Relaxed surfaces of Cl4S3Cu7 (R3)

Miller indices refer to the conventional cell with roughly a = 9.9 Å, c = 9.2 Å. A slab's termination, or an adsorbate's site, needn't be the most stable one. Unless it was free, the lattice is the bulk crystal's, which may come from another functional.

A (11-20) slab (12 Cl, 21 Cu and 9 S atoms), relaxed in r2SCAN with the first 16 atoms held:
42
Lattice="6.5054 0 0 -2.1673 8.1144 0 0 0 28.3322" pbc="T T F"
Cl 2.13 5.813 11.325
Cl -1.046 7.511 12.038
Cu 4.288 5.449 12.197
S 4.328 1.165 12.747
Cu 1.157 7.352 12.961
Cu -0.131 0.855 13.399
Cl 1.081 2.896 13.531
Cu 3.453 2.647 14.085
S 4.324 4.645 14.212
Cu -0.089 4.541 14.817
S 1.109 6.364 14.904
Cl 0.013 0.024 15.611
Cu 3.141 5.875 15.611
Cl 3.214 1.756 16.294
Cu 0.077 7.7 16.267
Cl 0.038 3.454 17.007
Cl -0.031 3.452 6.525
S 3.044 4.921 7.724
Cu 5.863 1.91 7.849
Cu 1.586 3.302 8.056
Cl -0.149 6.844 8.615
Cu 4.855 5.155 8.786
Cu 2.209 6.565 8.844
S 5.284 0.419 9.224
Cu 0.965 0.579 9.558
S 2.234 2.329 9.873
Cu 4.235 1.803 10.631
Cl -1.047 4.014 10.707
Cu 1.264 3.633 11.323
Cu 5.439 1.384 17.272
S 3.172 5.268 17.715
Cu 2.387 3.279 18.167
Cu 5.165 4.749 18.389
Cl -0.063 6.863 18.445
S 5.344 0.41 19.217
Cu 0.979 0.501 19.286
Cu 2.325 6.47 19.336
Cu 4.367 2.278 19.812
S 2.194 2.103 20.042
Cl -0.907 3.988 20.542
Cu 1.441 4.044 20.577
Cl 1.876 5.975 21.475

A (11-20) slab (24 Cl, 42 Cu and 18 S atoms), relaxed in r2SCAN with the first 38 atoms held:
84
Lattice="8.3989 0 0 3.3574 12.5701 0 0 0 29.0716" pbc="T T F"
Cu 2.345 1.734 11.382
Cl 5.898 6.266 11.382
Cu 4.024 8.019 11.382
Cl 7.577 12.551 11.382
Cu 4.899 4.224 12.038
Cu 6.578 10.509 12.038
Cl 6.745 2.727 12.065
Cl 8.424 9.012 12.065
Cl 9.205 5.357 12.778
Cl 10.884 11.642 12.778
Cu 5.836 0.736 12.936
Cu 7.515 7.021 12.936
S 1.687 1.803 13.487
S 3.366 8.088 13.487
Cu 8.483 3.27 13.701
Cu 10.162 9.555 13.701
Cu 2.539 6.191 14.139
Cu 4.217 12.476 14.139
Cl 4.197 4.493 14.271
Cl 5.876 10.778 14.271
Cu 3.345 2.266 14.825
Cu 5.024 8.551 14.825
S 5.051 0.909 14.952
S 6.729 7.194 14.952
S 7.541 3.572 15.643
Cu 6.089 5.199 15.557
S 9.22 9.857 15.643
Cu 7.767 11.484 15.557
Cu 6.544 1.734 16.35
Cl 1.699 6.266 16.35
Cu 8.223 8.019 16.35
Cl 3.377 12.551 16.35
Cl 2.546 2.727 17.033
Cu 9.098 4.224 17.007
Cl 4.224 9.012 17.033
Cu 10.777 10.509 17.007
Cl 5.006 5.357 17.746
Cl 6.684 11.642 17.746
Cl 2.389 2.524 6.769
Cl 5.314 5.217 7.865
S 7.6 8.165 7.915
Cl 6.599 11.553 8.003
S 6.181 1.689 8.162
Cu 2.128 0.991 8.363
Cu 2.313 3.596 8.674
Cu 3.706 6.248 8.805
Cu 8.453 12.531 8.791
Cu 4.774 3.018 9.076
Cu 6.322 9.454 9.056
Cl 8.508 4.53 9.243
Cu 6.465 6.831 9.172
Cu 9.253 8.672 9.186
Cl 9.983 10.838 9.234
Cu 7.596 2.439 9.609
S 0.742 0.909 10.028
S 2.399 7.377 10.009
Cu 3.478 11.425 10.351
Cu 1.909 5.303 10.565
S 3.336 3.576 10.678
S 4.971 9.891 10.698
Cu 3.298 6.977 18.013
Cu 1.591 0.643 18.054
S 5.806 1.872 18.435
S 7.637 8.115 18.452
Cu 4.193 3.337 18.821
Cu 5.9 9.345 18.932
Cu 8.346 12.558 19.148
Cu 7.735 2.468 19.175
Cl 8.396 4.629 19.237
Cl 10.066 10.92 19.177
Cu 6.535 6.474 19.32
S 0.746 1.077 20.037
S 2.392 7.283 19.968
Cu 3.667 11.533 20.003
Cu 2.074 5.145 20.058
Cu 8.944 8.513 20.155
Cu 2.814 1.444 20.62
Cu 4.455 7.719 20.682
S 3.249 3.536 20.775
S 4.808 9.882 20.785
Cl 5.645 5.97 21.299
Cu 6.889 10.033 21.315
Cl 7.47 12.341 21.285
Cl 8.658 9.185 22.252

A (10-11) slab (16 Cl, 28 Cu and 12 S atoms), relaxed in r2SCAN with the first 20 atoms held:
56
Lattice="8.3989 0 0 0 9.9367 0 0 0 26.7101" pbc="T T F"
Cl 6.74 0 11.582
Cl 2.541 4.968 11.582
Cu 3.381 2.757 11.658
Cu 7.58 7.725 11.658
Cl 1.648 1.396 12.491
Cl 5.848 6.364 12.491
Cu 6.931 4.175 12.649
Cu 2.731 9.143 12.649
Cl 5.039 2.889 13.355
Cl 0.84 7.858 13.355
Cu 5.741 0.657 13.624
Cu 1.541 5.625 13.624
S 8.383 4.262 14.277
S 4.184 9.23 14.277
Cu 0.927 2.319 14.578
Cu 5.126 7.287 14.578
Cl 7.587 0.683 15.121
Cl 3.388 5.652 15.121
Cu 4.187 3.443 15.582
Cu 8.387 8.411 15.582
Cl 6.733 2.487 7.118
S 5.386 9.152 7.375
S 1.364 4.005 7.622
Cu 7.102 0.418 7.91
Cu 3.217 4.754 8.315
Cu 6.69 7.939 8.53
Cu 2.395 2.463 8.746
Cl 5.122 5.614 8.829
Cl 0.846 0.603 8.903
Cu 5.956 3.044 9.141
Cu 0.382 4.933 9.318
Cu 4.559 9.727 9.276
S 8.273 7.047 9.684
S 4.193 1.902 9.824
Cu 1.477 8.479 9.913
S 7.509 3.621 10.605
S 3.472 8.485 10.699
Cu 4.15 6.406 10.761
Cu 8.226 1.594 10.87
S 2.57 2.052 16.007
S 6.716 7.034 16.053
Cu 7.525 4.923 16.17
Cu 3.338 9.928 16.227
S 5.923 3.548 16.897
S 1.752 8.524 16.893
Cu 6.673 1.628 17.534
Cu 1.254 2.797 17.534
Cu 5.717 5.612 17.642
Cu 2.47 6.598 17.569
Cl 5.115 9.926 17.788
Cl 0.863 4.978 17.874
Cu 6.417 8.017 17.98
Cu 0.445 9.017 18.517
Cl 0.114 1.389 18.844
Cl 4.162 6.289 19.004
Cl 7.466 8.064 19.938

A (10-10) slab (16 Cl, 28 Cu and 12 S atoms), relaxed in r2SCAN with the first 23 atoms held:
56
Lattice="9.2012 0 0 0 9.9367 0 0 0 26.8582" pbc="T T F"
Cl 6.131 7.858 11.183
Cu 0.528 0 11.594
Cl 3.094 0 11.594
S 0.001 2.105 11.994
Cu 7.029 2.319 12.017
Cu 3.962 4.175 12.243
S 6.135 4.262 12.44
Cu 0.693 6.523 12.807
Cl 3.064 6.364 12.868
S 0.001 8.538 13.218
Cu 7.029 8.411 13.391
Cl 6.131 0.683 13.601
Cu 3.76 0.657 13.769
Cu 0.693 2.757 13.944
Cl 3.064 2.889 14.051
Cl 0.027 4.968 14.463
Cu 6.662 4.968 14.463
S 6.135 7.073 14.862
Cu 3.962 7.287 14.885
Cu 0.895 9.143 15.112
S 3.068 9.23 15.309
Cl 9.198 1.396 15.736
Cu 6.827 1.555 15.675
Cl 0.001 6.224 7.139
S 5.967 8.582 7.3
Cu 7.174 6.889 7.647
Cl 3.176 1.027 7.681
Cu 3.952 8.855 8.036
Cu 1.55 9.93 8.613
Cl 6.263 5.061 8.697
Cu 0.914 7.327 8.882
S 3.116 7.104 8.991
Cu 6.95 9.342 9.075
Cu 4.128 5.221 9.326
S 9.076 9.146 9.631
Cl 6.151 1.376 10.034
Cu 3.877 1.54 9.961
S 3.121 3.567 10.3
Cl 0.045 5.665 10.74
Cu 6.811 5.637 10.896
Cu 1.074 3.668 10.978
Cu 3.787 7.639 10.999
S 6.149 3.584 16.094
Cu 3.936 3.36 16.324
Cu 7.296 8.118 16.321
Cl 3.041 5.617 16.373
Cu 0.763 5.5 16.701
Cu 4.1 0.466 16.828
Cl 0.192 7.838 16.956
Cl 6.244 9.881 17.307
Cu 0.935 2.764 17.391
S 2.913 1.997 17.843
Cu 6.78 3.984 18.129
S 8.935 4.319 18.18
Cu 4.431 3.165 18.772
Cl 5.801 4.044 20.134

A (14-50) slab (24 Cl, 42 Cu and 18 S atoms), relaxed in r2SCAN with the first 42 atoms held:
84
Lattice="9.2012 0 0 -3.0671 15.1786 0 0 0 25.4744" pbc="T T F"
Cu 0.895 10.727 10.716
S 0.001 0.018 10.848
Cl 6.131 2.134 10.831
Cu 0.693 4.236 10.776
Cu 3.962 8.862 10.844
Cu -2.374 13.14 10.826
Cl 3.064 4.386 10.856
Cl 0.027 6.505 10.868
Cu 6.662 6.505 10.868
S 6.135 8.648 10.862
S 3.068 10.85 10.893
Cl -0.003 12.996 10.916
Cu 3.76 2.14 11.001
Cu 3.962 15.105 11.043
Cu 0.895 0.97 12.594
Cu 6.827 3.382 12.704
S 6.135 5.439 12.726
Cl 3.064 7.555 12.709
Cu 6.827 9.657 12.654
Cl -0.003 9.807 12.734
Cu 3.595 11.926 12.746
Cl 6.161 11.926 12.746
S 3.068 14.069 12.74
Cu 0.895 14.283 12.722
S 3.068 1.092 12.771
Cl -0.003 3.238 12.793
Cu 3.962 5.347 12.92
Cu 0.693 7.561 12.879
Cu 7.029 6.391 14.472
Cu 3.76 15.078 14.532
Cl -0.003 0.049 14.612
Cu 3.595 2.168 14.623
Cl 6.161 2.168 14.623
S 3.068 4.311 14.618
Cu 0.895 4.525 14.6
S 0.001 6.513 14.649
Cu 3.76 8.803 14.581
S 3.068 10.86 14.604
Cl -0.003 12.976 14.587
Cl 6.131 8.659 14.671
Cu 0.895 10.768 14.798
Cu -2.374 12.982 14.757
Cl 0.11 6.871 6.849
S 2.788 4.408 6.947
Cl 6.076 2.164 7.111
Cu 4.042 2.831 7.546
Cu 0.759 4.843 7.601
Cu 7.62 6.095 7.892
Cu 3.861 5.444 8.518
Cu 7.066 3.509 8.618
Cl 3.118 1.118 8.91
S 0.04 3.283 8.902
Cl 3.133 14.26 8.872
S -0.042 9.835 8.977
Cl 6.082 11.955 8.95
S 5.998 5.409 9.052
Cl 3.065 7.57 9.091
Cu 0.818 7.878 9.098
Cu 0.95 1.449 9.542
Cu 7.117 10.065 9.552
Cu 3.976 12.386 9.71
Cu 1.277 14.668 10.066
Cu 4.217 5.595 15.877
Cu 1.061 7.984 15.876
Cu 7.089 10.239 16.03
Cl -0.011 3.292 16.443
S 3.078 1.21 16.538
Cl 3.189 7.534 16.491
S -0.09 9.72 16.531
S 5.907 11.963 16.489
Cl 2.984 14.133 16.503
Cu 0.5 14.257 16.534
Cl 6.307 5.411 16.608
Cu 3.699 11.579 16.576
Cu 6.96 3.27 17.114
Cu 1.058 1.47 17.247
Cu 4.878 1.697 17.543
Cu 0.967 11.215 17.68
Cu -2.617 13.623 17.754
Cu 7.496 0.048 17.871
Cl -0.379 13.024 18.229
S 6.597 1.9 18.745
Cl 2.921 11.305 18.652
S 0.171 0.305 18.812
